Relaxed structures: ZnSe0.6875Te0.3125/In0.75Ga0.25P on Hg0.5Mg0.5S(110)

Each layer is strained to the substrate's lattice, and an alloy is one quasirandom cell.

Bulk ZnSe0.6875Te0.3125, strained in its (110) plane (11 Se, 5 Te and 16 Zn atoms), relaxed in r2SCAN+rVV10:
32
Lattice="8.1713 0 0 0 11.556 0 0 0 8.1944" pbc="T T T"
Zn 4.001 0.085 1.032
Zn 0.001 5.732 1.034
Zn 0.091 0.022 1.122
Se 2.039 4.333 1.057
Se 6.133 4.334 1.057
Zn 4.086 5.672 1.122
Se 2.049 10.108 1.059
Te 6.125 10.108 1.059
Se 0.011 1.539 3.041
Zn 2.049 8.569 2.99
Se 4.073 1.527 3.056
Zn 2.038 2.918 3.07
Zn 6.132 2.908 3.06
Se 0.019 7.136 3.061
Se 4.061 7.137 3.06
Zn 6.117 8.469 3.07
Zn 0 0.116 5.004
Zn 4.073 5.688 5.024
Zn 4.08 0.178 5.125
Se 2.038 4.33 5.087
Se 6.13 4.329 5.092
Zn 0.01 5.744 5.112
Te 2.046 10.111 5.095
Te 6.12 10.11 5.088
Te 0.013 1.522 7.183
Se 4.068 1.531 7.195
Zn 2.127 3.025 7.17
Zn 6.04 2.995 7.186
Se 0.026 7.124 7.183
Te 4.072 7.143 7.182
Zn 6.235 8.578 7.173
Zn 1.952 8.662 7.262

Bulk In0.75Ga0.25P, strained in its (110) plane (4 Ga, 12 In and 16 P atoms), relaxed in r2SCAN+rVV10:
32
Lattice="8.1713 0 0 0 11.556 0 0 0 8.1602" pbc="T T T"
P 2.046 9.962 0.913
P 2.053 4.306 1.022
P 6.119 4.336 1.016
In 0.019 5.807 0.998
In 4.068 5.803 0.999
P 6.13 10.053 1.022
In 0.023 11.517 1.001
In 4.065 11.52 1.004
P 0.007 1.442 3.068
In 2.061 2.91 3.122
In 6.105 2.916 3.126
In 2.061 8.642 3.108
In 6.11 8.64 3.119
P 4.071 1.352 3.173
P 4.084 7.135 3.157
P 0.001 7.166 3.165
P 2.043 4.51 5.101
P 6.128 4.539 5.119
Ga 0.019 5.825 5.115
Ga 4.066 5.816 5.117
P 6.027 10.201 5.103
In 0.02 11.528 5.117
Ga 4.068 11.533 5.122
P 2.143 10.111 5.195
P 4.084 1.381 7.032
P 3.99 7.222 7.039
P 0.1 7.253 7.027
P -0.001 1.471 7.132
In 2.063 2.916 7.081
In 6.106 2.921 7.086
Ga 2.066 8.637 7.077
In 6.113 8.638 7.086

A superlattice of the two layers (8 Ga, 24 In, 32 P, 22 Se, 10 Te and 32 Zn atoms), relaxed in r2SCAN:
128
Lattice="8.1713 0 0 0 11.556 0 0 0 32.7093" pbc="T T T"
Zn 3.984 0.089 0.94
Zn 4.066 5.832 0.889
Zn 0.035 5.86 0.897
Se 2.054 10.036 0.943
Zn 0.128 0.084 0.969
Se 2.051 4.4 1.098
Se 6.132 4.444 1.081
Te 6.141 10.149 1.106
Zn 2.051 8.564 2.935
Se 0.021 1.546 2.967
Se 4.076 1.525 3.002
Zn 6.132 2.922 3.033
Se 0.027 7.136 3.031
Se 4.069 7.142 2.971
Zn 2.051 2.923 3.071
Zn 6.13 8.46 3.08
Zn 8.169 0.136 4.936
Zn 4.079 5.699 4.946
Te 2.047 10.131 5.02
Zn 4.082 0.194 5.079
Se 2.047 4.341 5.068
Se 6.134 4.34 5.058
Zn 0.018 5.748 5.077
Te 6.123 10.125 5.073
Te 0.011 1.526 7.13
Zn 2.126 3.026 7.14
Zn 6.043 3.003 7.142
Se 0.031 7.14 7.141
Te 4.069 7.157 7.113
Se 4.07 1.538 7.151
Zn 6.235 8.584 7.153
Zn 1.954 8.687 7.194
Zn 4.001 0.086 9.173
Se 2.036 4.343 9.212
Se 6.128 4.345 9.203
Zn 4.081 5.685 9.25
Zn 8.169 5.74 9.179
Se 2.047 10.114 9.2
Te 6.122 10.108 9.24
Zn 0.087 0.025 9.264
Zn 2.042 8.571 11.136
Se 4.065 1.53 11.196
Se 0.006 1.552 11.174
Zn 2.037 2.93 11.226
Zn 6.119 2.915 11.205
Se 0.013 7.139 11.209
Se 4.052 7.137 11.202
Zn 6.108 8.467 11.258
Zn 8.16 0.087 13.097
Zn 4.074 0.149 13.236
Se 6.122 4.333 13.235
Zn 4.069 5.685 13.165
Te 2.036 10.097 13.246
Se 2.033 4.329 13.252
Zn 0 5.744 13.253
Te 6.115 10.097 13.282
Se 4.081 1.523 15.291
Te 8.164 1.537 15.252
Te 4.081 7.225 15.285
Se 8.168 7.189 15.298
Zn 2.131 3.035 15.365
Zn 6.03 3.043 15.366
Zn 1.936 8.718 15.484
Zn 6.23 8.706 15.487
P 2.051 4.244 17.343
P 6.11 4.232 17.363
P 2.03 10.018 17.406
P 6.13 10.019 17.386
In 8.164 5.681 17.513
In 4.082 11.492 17.485
In 4.082 5.67 17.601
In 8.163 11.481 17.55
In 2.058 2.911 19.491
In 6.103 2.914 19.535
In 6.105 8.649 19.511
In 2.058 8.651 19.549
P 4.072 1.358 19.616
P 0 1.455 19.551
P 4.082 7.142 19.637
P 8.168 7.164 19.588
P 2.041 4.501 21.5
P 6.125 4.536 21.539
Ga 0.019 5.825 21.545
P 6.026 10.189 21.52
Ga 4.062 5.812 21.58
P 2.142 10.1 21.648
In 0.019 11.517 21.582
Ga 4.067 11.525 21.563
P 4.084 1.379 23.468
In 2.062 2.916 23.489
In 6.108 2.919 23.51
P 0.1 7.243 23.463
P 3.989 7.213 23.498
Ga 2.066 8.628 23.523
In 6.112 8.627 23.503
P 0 1.469 23.587
P 2.047 9.961 25.513
P 2.055 4.295 25.604
P 6.121 4.325 25.611
In 0.02 5.797 25.597
In 4.071 5.792 25.613
P 6.132 10.053 25.592
In 0.025 11.516 25.618
In 4.067 11.519 25.604
P 0.008 1.424 27.693
In 2.061 2.892 27.701
In 6.111 2.907 27.722
In 2.063 8.636 27.696
In 6.114 8.647 27.684
P 4.076 1.342 27.778
P 4.092 7.134 27.76
P 0 7.161 27.761
P 2.048 4.504 29.673
P 6.134 4.522 29.725
Ga 0.029 5.818 29.714
Ga 4.069 5.805 29.713
P 6.031 10.2 29.677
Ga 4.072 11.544 29.75
P 2.146 10.111 29.782
In 0.021 11.537 29.772
In 2.065 2.896 31.623
In 6.116 8.522 31.554
Ga 2.075 8.565 31.581
P 4.071 1.361 31.688
In 6.116 2.864 31.659
P 3.986 7.145 31.665
P 0.115 7.186 31.657
P 0.024 1.454 31.812
